Relaxed structures from a DFT study of the aqueous equilibrium [In(C2H7NO)(H2O)4]³⁺ + C2H7NO ⇌ [In(C2H7NO)2(H2O)2]³⁺ + 2 H2O; ligand, in any protonation state: ethanolamine

They can include metastable forms and fragments. Learned potentials proposed many of the starting structures.

A dissolved species (4 C, 22 H, 1 In, 2 N and 6 O atoms, charge +3, singlet), relaxed in B3LYP-D4 in a continuum of water:
35
pbc="F F F"
In -0.529 0.244 -0.204
N 1.767 3.268 -0.319
C 2.636 2.575 0.672
C 1.852 1.754 1.677
O 1.299 0.543 1.122
H 1.138 3.936 0.145
H 2.335 3.807 -0.984
H 3.34 1.94 0.114
H 3.211 3.34 1.211
H 1.005 2.321 2.085
H 2.521 1.475 2.503
N 0.306 -1.666 -1.074
C 0.02 -3 -0.478
C -1.385 -3.507 -0.74
O -2.372 -2.726 -0.039
H 0.043 -1.671 -2.066
H 1.321 -1.522 -1.07
H 0.713 -3.735 -0.915
H 0.219 -2.947 0.601
H -1.437 -4.55 -0.395
H -1.605 -3.485 -1.821
O -1.371 -0.808 1.585
O 0.113 1.608 -1.631
O -2.582 -0.204 -1.029
O -1.366 2.042 0.865
H 2.013 -0.087 0.926
H -3.18 -3.25 0.076
H -0.693 -1.089 2.222
H -1.813 -1.632 1.259
H 0.523 1.157 -2.385
H 1.153 2.592 -0.886
H -2.64 -0.099 -1.994
H -2.749 -1.162 -0.838
H -2.042 1.84 1.534
H -1.765 2.701 0.272

A dissolved species (4 C, 20 H, 1 In, 2 N and 5 O atoms, charge +3, singlet), relaxed in B3LYP-D4 in a continuum of water:
32
pbc="F F F"
In 0.355 0.311 0.127
N 0.003 -1.436 -1.203
C -0.018 -2.825 -0.656
C -1.27 -3.167 0.127
O -1.339 -2.439 1.368
H -0.868 -1.261 -1.719
H 0.748 -1.379 -1.906
H 0.879 -2.965 -0.037
H 0.038 -3.527 -1.502
H -1.248 -4.246 0.34
H -2.17 -2.949 -0.473
N 0.62 2.325 1.022
C 0.788 3.346 -0.044
C -0.222 3.112 -1.151
O -0.063 1.742 -1.59
H 1.431 2.325 1.648
H -0.197 2.541 1.603
H 1.81 3.253 -0.437
H 0.659 4.358 0.364
H -1.253 3.257 -0.79
H -0.026 3.788 -1.995
O -1.775 0.202 0.858
O 2.559 0.307 -0.336
O 0.844 -0.909 1.923
H -1.926 -2.905 1.984
H -0.78 1.484 -2.195
H -2.445 0.414 0.186
H -1.917 -0.746 1.111
H 3.011 -0.531 -0.134
H 2.782 0.514 -1.261
H 0.125 -1.585 2.012
H 0.865 -0.409 2.757

A dissolved species (4 C, 22 H, 1 In, 2 N and 6 O atoms, charge +3, singlet), relaxed in B3LYP-D4 in a continuum of water:
35
pbc="F F F"
In 0.299 -0.282 0.267
N -0.391 -2.009 1.469
C -0.733 -1.653 2.87
C -1.546 -0.374 2.904
O -0.778 0.637 2.226
H -1.208 -2.409 0.994
H 0.331 -2.736 1.453
H -1.304 -2.467 3.34
H 0.208 -1.521 3.421
H -2.514 -0.506 2.394
H -1.723 -0.072 3.947
N 0.954 1.563 -0.77
C 1.12 1.595 -2.254
C -0.17 1.794 -3.023
O -1.02 0.637 -2.942
H 1.863 1.772 -0.343
H 0.338 2.331 -0.476
H 1.778 2.441 -2.503
H 1.622 0.67 -2.567
H -0.714 2.675 -2.639
H 0.093 1.979 -4.075
O 1.865 0.256 1.92
O 0.011 -1.535 -1.679
O 2.334 -1.242 -0.311
O -1.866 0.208 -0.409
H -0.364 -0.934 -2.367
H 1.476 0.875 2.559
H 2.204 -1.916 -0.999
H -2.277 0.965 0.038
H -1.671 0.66 -3.661
H -1.81 0.45 -1.367
H 2.712 0.641 1.641
H -0.631 -2.257 -1.579
H -1.302 1.445 2.111
H 2.816 -1.68 0.409

A dissolved species (4 C, 18 H, 1 In, 2 N and 4 O atoms, charge +3, singlet), relaxed in B3LYP-D4 in a continuum of water:
29
pbc="F F F"
In -0.455 -0.22 0.276
N -0.686 1.023 -1.558
C -0.859 0.153 -2.748
C 0.125 -1 -2.692
O -0.064 -1.658 -1.415
H -1.484 1.658 -1.458
H 0.145 1.617 -1.659
H -0.704 0.724 -3.674
H -1.89 -0.228 -2.737
H 1.165 -0.645 -2.761
H -0.078 -1.716 -3.499
N -0.309 1.203 1.973
C 1.024 1.862 1.965
C 2.112 0.837 1.707
O 1.773 0.151 0.478
H -0.459 0.695 2.852
H -1.055 1.904 1.914
H 1.212 2.363 2.925
H 1.017 2.617 1.167
H 2.171 0.101 2.524
H 3.083 1.336 1.587
O -0.247 -2 1.6
O -2.64 -0.618 0.341
H 0.634 -2.316 -1.252
H 2.348 -0.62 0.338
H 0.666 -2.196 1.876
H -0.601 -2.829 1.232
H -2.99 -1.099 -0.429
H -2.955 -1.099 1.126

A dissolved species (4 C, 22 H, 1 In, 2 N and 6 O atoms, charge +3, singlet), relaxed in B3LYP-D4 in a continuum of water:
35
pbc="F F F"
In 0.038 0.052 0.074
N -0.515 1.941 -0.992
C -1.929 2.315 -1.278
C -2.705 2.784 -0.064
O -2.923 1.712 0.874
H -0.016 1.865 -1.885
H -0.054 2.712 -0.494
H -1.93 3.143 -2.003
H -2.425 1.453 -1.747
H -2.167 3.605 0.442
H -3.676 3.167 -0.411
N 0.768 -1.718 1.224
C 1.426 -2.872 0.547
C 2.846 -2.598 0.089
O 2.883 -1.646 -0.991
H -0.065 -2.065 1.711
H 1.382 -1.362 1.967
H 0.797 -3.181 -0.299
H 1.473 -3.71 1.259
H 3.453 -2.219 0.929
H 3.278 -3.55 -0.251
O 0.456 -0.871 -1.938
O -0.578 0.98 2.032
O -2.07 -0.721 -0.016
O 2.161 0.804 -0.077
H -0.169 -1.568 -2.2
H 2.557 1.068 0.771
H -2.654 -0.006 0.338
H -1.472 1.375 1.856
H 3.715 -1.743 -1.48
H -3.676 1.928 1.445
H 2.689 0.03 -0.406
H 1.348 -1.297 -1.885
H -0.009 1.707 2.336
H -2.239 -1.513 0.522

A dissolved species (4 C, 24 H, 1 In, 2 N and 7 O atoms, charge +3, singlet), relaxed in B3LYP-D4 in a continuum of water:
38
pbc="F F F"
In 0.093 0.136 -0.727
N -0.992 2.068 -0.724
C -0.93 3 0.438
C -1.865 2.629 1.57
O -1.453 1.411 2.21
H -0.611 2.549 -1.545
H -1.973 1.875 -0.96
H -1.219 4.004 0.092
H 0.11 3.047 0.79
H -2.896 2.516 1.193
H -1.851 3.451 2.302
N 1.111 -1.793 -1.133
C 1.938 -2.497 -0.113
C 1.128 -3.25 0.922
O 0.428 -2.351 1.796
H 1.709 -1.575 -1.937
H 0.398 -2.436 -1.498
H 2.569 -3.234 -0.633
H 2.599 -1.762 0.367
H 1.825 -3.865 1.512
H 0.405 -3.922 0.427
O -1.549 -0.844 0.616
O 2.149 1.229 -0.793
O 0.937 0.32 1.447
O 0.594 0.737 -2.972
O -1.692 -0.623 -2.082
H -2.29 -1.119 -1.496
H 0.229 0.794 1.943
H 2.181 2.065 -1.287
H -1.754 -0.147 1.283
H 1.507 0.57 -3.26
H -1.865 1.351 3.086
H 0.199 -2.812 2.618
H -1.048 -1.532 1.117
H 0.919 -0.597 1.806
H -1.478 -1.228 -2.811
H 0.03 0.391 -3.683
H 2.405 1.445 0.12

A dissolved species (4 C, 20 H, 1 In, 2 N and 5 O atoms, charge +3, singlet), relaxed in B3LYP-D4 in a continuum of water:
32
pbc="F F F"
In -0.249 0.35 0.196
N 1.024 2.153 0.493
C 0.846 2.696 1.864
C 0.817 1.563 2.872
O -0.221 0.649 2.45
H 0.797 2.867 -0.207
H 2.004 1.894 0.333
H 1.659 3.392 2.114
H -0.107 3.245 1.885
H 0.577 1.949 3.872
H 1.78 1.029 2.902
N -0.377 0.025 -2.009
C 0.369 -1.08 -2.68
C -0.187 -2.463 -2.406
O 0.039 -2.869 -1.043
H -0.075 0.913 -2.423
H -1.376 -0.05 -2.241
H 1.423 -1.017 -2.378
H 0.315 -0.916 -3.767
H -1.269 -2.492 -2.622
H 0.321 -3.167 -3.082
O -1.458 -1.454 0.67
O -2.12 1.582 0.229
O 1.503 -1.044 0.423
H -2.405 -1.369 0.465
H -2.568 1.605 1.093
H 1.261 -1.905 0.009
H -0.193 -0.173 2.968
H 0.027 -3.837 -0.988
H -2.8 1.331 -0.42
H -1.098 -2.174 0.085
H 1.741 -1.233 1.347

A dissolved species (4 C, 22 H, 1 In, 2 N and 6 O atoms, charge +3, singlet), relaxed in B3LYP-D4 in a continuum of water:
35
pbc="F F F"
In 0.014 0.006 0.041
N -0.539 1.918 -0.993
C -1.953 2.306 -1.262
C -2.716 2.763 -0.034
O -2.935 1.677 0.886
H -0.046 1.862 -1.89
H -0.07 2.672 -0.478
H -1.952 3.146 -1.974
H -2.459 1.456 -1.741
H -2.167 3.57 0.48
H -3.686 3.159 -0.368
N 0.718 -1.767 1.207
C 1.437 -2.91 0.575
C 2.863 -2.598 0.166
O 2.908 -1.66 -0.927
H -0.136 -2.13 1.646
H 1.28 -1.399 1.985
H 0.85 -3.25 -0.289
H 1.481 -3.734 1.302
H 3.427 -2.188 1.021
H 3.338 -3.54 -0.144
O 0.426 -1.024 -1.917
O -0.594 0.916 2.014
O -2.099 -0.749 -0.056
O 2.133 0.771 -0.065
H 1.362 -1.337 -1.9
H 2.51 1.039 0.79
H -2.68 -0.041 0.316
H -1.489 1.313 1.846
H 3.754 -1.747 -1.394
H -3.681 1.889 1.468
H 2.667 -0.006 -0.379
H 0.33 -0.469 -2.709
H -0.022 1.64 2.32
H -2.274 -1.555 0.458

A dissolved species with 12 outer waters (4 C, 42 H, 1 In, 2 N and 16 O atoms, charge +3, singlet), relaxed in B3LYP-D4 in a continuum of water:
65
pbc="F F F"
In 0.751 0.451 0.062
N 1.051 1.684 -1.782
C 0.941 0.803 -2.965
C 1.778 -0.447 -2.733
O 1.436 -1.055 -1.469
H 0.36 2.438 -1.815
H 1.987 2.115 -1.74
H 1.289 1.316 -3.874
H -0.117 0.535 -3.096
H 2.848 -0.196 -2.69
H 1.611 -1.176 -3.537
N 0.515 2.096 1.559
C 1.829 2.719 1.833
C 2.876 1.641 2.051
O 2.883 0.763 0.902
H 0.108 1.703 2.418
H -0.151 2.785 1.198
H 1.783 3.365 2.721
H 2.098 3.338 0.965
H 2.646 1.046 2.948
H 3.87 2.098 2.162
O 0.666 -1.219 1.506
O -1.402 0.377 -0.285
H 0.717 -1.786 -1.606
H 3.226 -0.134 1.182
H 1.576 -1.568 1.689
H 0.078 -1.998 1.265
H -1.79 -0.269 -0.949
H -1.936 0.264 0.563
O -4.271 -0.518 -3.759
H -4.798 -1.217 -4.178
H -4.926 0.133 -3.459
O -0.632 0.098 3.603
H -0.634 -0.303 4.485
H -0.091 -0.494 3.037
O -3.426 -2.212 0.729
H -3.362 -1.37 1.239
H -4.203 -2.68 1.07
O -3.578 2.774 1.843
H -3.071 3.003 1.026
H -4.504 2.97 1.635
O -0.914 -3.238 0.881
H -0.847 -4.019 1.45
H -1.865 -2.956 0.896
O 3.567 -2.76 -0.774
H 3.28 -3.677 -0.907
H 2.806 -2.21 -1.064
O -2.591 -1.414 -1.798
H -3.103 -1.782 -1.044
H -3.239 -1.108 -2.479
O -1.947 3.138 -0.358
H -2.353 3.497 -1.161
H -1.796 2.186 -0.541
O 3.312 -1.723 1.671
H 3.531 -2.243 0.852
H 3.897 -2.028 2.381
O -0.3 -2.88 -1.783
H -0.442 -3.193 -0.86
H -1.141 -2.4 -1.978
O -2.797 0.165 1.934
H -2.106 0.13 2.639
H -3.185 1.075 1.972
O 3.968 2.238 -1.265
H 4.482 1.702 -1.887
H 3.747 1.628 -0.532

A dissolved species with 12 outer waters (4 C, 44 H, 1 In, 2 N and 17 O atoms, charge +3, singlet), relaxed in B3LYP-D4 in a continuum of water:
68
pbc="F F F"
In 0.804 0.892 -0.441
N 2.058 2.736 -0.285
C 1.73 3.46 0.963
C 1.664 2.474 2.117
O 0.748 1.426 1.749
H 1.908 3.314 -1.123
H 3.046 2.464 -0.294
H 2.481 4.232 1.182
H 0.756 3.948 0.824
H 1.298 2.976 3.024
H 2.655 2.036 2.317
N 0.678 0.672 -2.671
C 1.481 -0.339 -3.406
C 0.995 -1.763 -3.208
O 1.192 -2.206 -1.862
H 0.92 1.616 -3.012
H -0.318 0.545 -2.89
H 2.531 -0.244 -3.094
H 1.428 -0.119 -4.484
H -0.075 -1.835 -3.471
H 1.559 -2.412 -3.897
O -0.275 -0.993 -0.01
O -1.141 1.988 -0.561
O 2.61 -0.405 -0.286
H -1.281 -0.933 -0.067
H -1.672 1.913 0.284
H 2.393 -1.242 -0.755
H 0.766 0.695 2.416
H 1.079 -3.195 -1.816
H -1.709 1.549 -1.256
H 0.066 -1.602 -0.722
H 2.85 -0.64 0.661
O 1.272 3.562 -3.072
H 1.577 4.133 -3.792
H 0.487 4.017 -2.681
O 0.694 -4.823 -1.689
H -0.181 -4.741 -1.235
H 1.262 -5.309 -1.072
O -2.463 0.507 -2.346
H -2.804 -0.123 -1.676
H -3.244 0.853 -2.803
O 0.748 -0.567 3.562
H 0.349 -1.42 3.247
H 0.979 -0.677 4.497
O -0.397 -2.611 2.25
H 0.104 -3.435 2.151
H -0.254 -2.11 1.413
O -2.897 -0.804 0.078
H -2.973 0.028 0.602
H -3.116 -1.525 0.717
O -3.179 -2.645 2.094
H -2.211 -2.754 2.241
H -3.511 -3.535 1.904
O -2.718 1.554 1.522
H -3.447 2.175 1.673
H -2.365 1.311 2.42
O -1.745 -4.297 -0.572
H -1.646 -3.695 0.184
H -2.272 -5.034 -0.228
O -1.748 0.836 3.932
H -0.912 0.332 3.841
H -2.355 0.237 4.393
O 3.239 -0.89 2.231
H 3.575 -1.783 2.402
H 2.413 -0.817 2.758
O -0.826 4.554 -1.616
H -1.647 4.797 -2.07
H -1.015 3.69 -1.187

A dissolved species with 12 outer waters (4 C, 46 H, 1 In, 2 N and 18 O atoms, charge +3, singlet), relaxed in B3LYP-D4 in a continuum of water:
71
pbc="F F F"
In 1.023 0.427 0.438
N 0.172 -1.171 1.683
C 0.013 -0.851 3.12
C -0.934 0.32 3.314
O -0.495 1.439 2.535
H -0.752 -1.391 1.283
H 0.733 -2.03 1.566
H -0.394 -1.725 3.652
H 1.004 -0.628 3.536
H -1.95 0.04 2.998
H -0.963 0.587 4.382
N 1.671 2.293 -0.611
C 1.807 2.344 -2.096
C 0.502 2.565 -2.837
O -0.351 1.419 -2.77
H 2.59 2.48 -0.198
H 1.076 3.067 -0.295
H 2.472 3.182 -2.352
H 2.29 1.415 -2.43
H -0.022 3.445 -2.423
H 0.749 2.78 -3.889
O 2.311 1.194 2.144
O 0.766 -0.751 -1.492
O 3.062 -0.447 -0.033
O -1.094 0.983 -0.281
H 0.296 -0.213 -2.164
H 2.058 2.015 2.638
H 3.172 -1.397 -0.303
H -1.633 1.674 0.172
H -1.185 1.581 -3.29
H -1.003 1.228 -1.24
H 3.286 1.194 2.015
H 0.311 -1.636 -1.415
H -1.289 1.906 2.183
H 3.837 -0.184 0.509
O -4.139 1.323 -1.549
H -3.96 0.413 -1.261
H -3.774 1.868 -0.833
O -4.459 0.453 1.74
H -3.923 -0.223 1.253
H -5.281 0.54 1.234
O 4.949 0.753 1.565
H 5.53 1.403 1.139
H 5.494 0.317 2.238
O 1.259 3.209 3.591
H 0.458 2.701 3.314
H 1.176 4.074 3.162
O -2.978 -3.349 -1.272
H -3.382 -3.245 -2.148
H -3.42 -4.119 -0.879
O -0.201 -3.213 -1.259
H 0.169 -3.519 -0.399
H -1.175 -3.343 -1.235
O 1.35 -3.741 0.969
H 1.455 -4.585 1.432
H 2.176 -3.609 0.444
O -2.695 2.445 1.3
H -3.444 1.819 1.498
H -3.041 3.347 1.363
O 3.351 -3.029 -0.75
H 4.253 -3.383 -0.768
H 2.934 -3.278 -1.617
O -2.736 1.868 -3.872
H -3.287 1.653 -3.079
H -3.031 1.256 -4.564
O -2.675 -1.172 0.465
H -2.837 -1.879 -0.194
H -2.156 -0.474 0.01
O 1.917 -3.742 -2.943
H 1.929 -3.09 -3.661
H 1.057 -3.602 -2.484

A dissolved species with 12 outer waters (4 C, 46 H, 1 In, 2 N and 18 O atoms, charge +3, singlet), relaxed in B3LYP-D4 in a continuum of water:
71
pbc="F F F"
In 0.189 -0.663 -0.387
N 2.212 2.559 -0.837
C 2.992 2.196 0.375
C 2.215 1.336 1.355
O 1.941 0.025 0.844
H 1.464 3.235 -0.598
H 2.843 2.957 -1.557
H 3.899 1.672 0.045
H 3.295 3.127 0.874
H 1.25 1.79 1.614
H 2.81 1.239 2.276
N 1.262 -2.634 -0.742
C 1.063 -3.82 0.132
C -0.267 -4.521 -0.076
O -1.367 -3.713 0.355
H 1.082 -2.894 -1.717
H 2.256 -2.377 -0.707
H 1.856 -4.555 -0.08
H 1.171 -3.501 1.178
H -0.248 -5.458 0.502
H -0.392 -4.78 -1.143
O -0.717 -1.393 1.52
O 1.078 0.287 -2.041
O -1.608 -1.57 -1.33
O -0.903 1.236 0.03
H 2.787 -0.416 0.532
H -2.156 -4.289 0.525
H -0.143 -1.322 2.343
H -0.993 -2.332 1.378
H 0.438 0.505 -2.736
H 1.757 1.724 -1.29
H -2.456 -1.028 -1.302
H -1.77 -2.404 -0.825
H -1.59 1.107 0.746
H -1.391 1.528 -0.793
O -2.186 4.701 -1.37
H -1.891 5.349 -2.028
H -1.419 4.58 -0.761
O -5.071 0.384 1.06
H -5.623 -0.338 1.402
H -5.643 1.168 1.08
O -0.108 3.934 0.272
H -0.393 3.003 0.4
H 0.01 4.297 1.163
O 3.619 -0.017 -2.655
H 3.752 -0.582 -3.431
H 2.625 0.041 -2.519
O -0.622 1.515 3.912
H -0.104 2.208 3.474
H -1.369 1.335 3.3
O 4.284 2.676 -2.827
H 4.113 1.705 -2.879
H 4.124 3.009 -3.723
O 3.975 -1.233 -0.247
H 4.872 -1.18 0.114
H 4.005 -0.807 -1.142
O 0.65 -0.917 3.716
H 1.585 -0.779 3.501
H 0.277 -0.009 3.846
O -2.508 0.639 2.05
H -2.124 -0.26 1.975
H -3.456 0.559 1.796
O -3.474 -5.334 0.815
H -4.224 -5.176 0.22
H -3.846 -5.245 1.707
O -2.23 2.104 -2.117
H -2.265 3.085 -1.96
H -1.761 1.981 -2.957
O -3.793 -0.09 -1.415
H -3.391 0.769 -1.669
H -4.25 0.074 -0.561
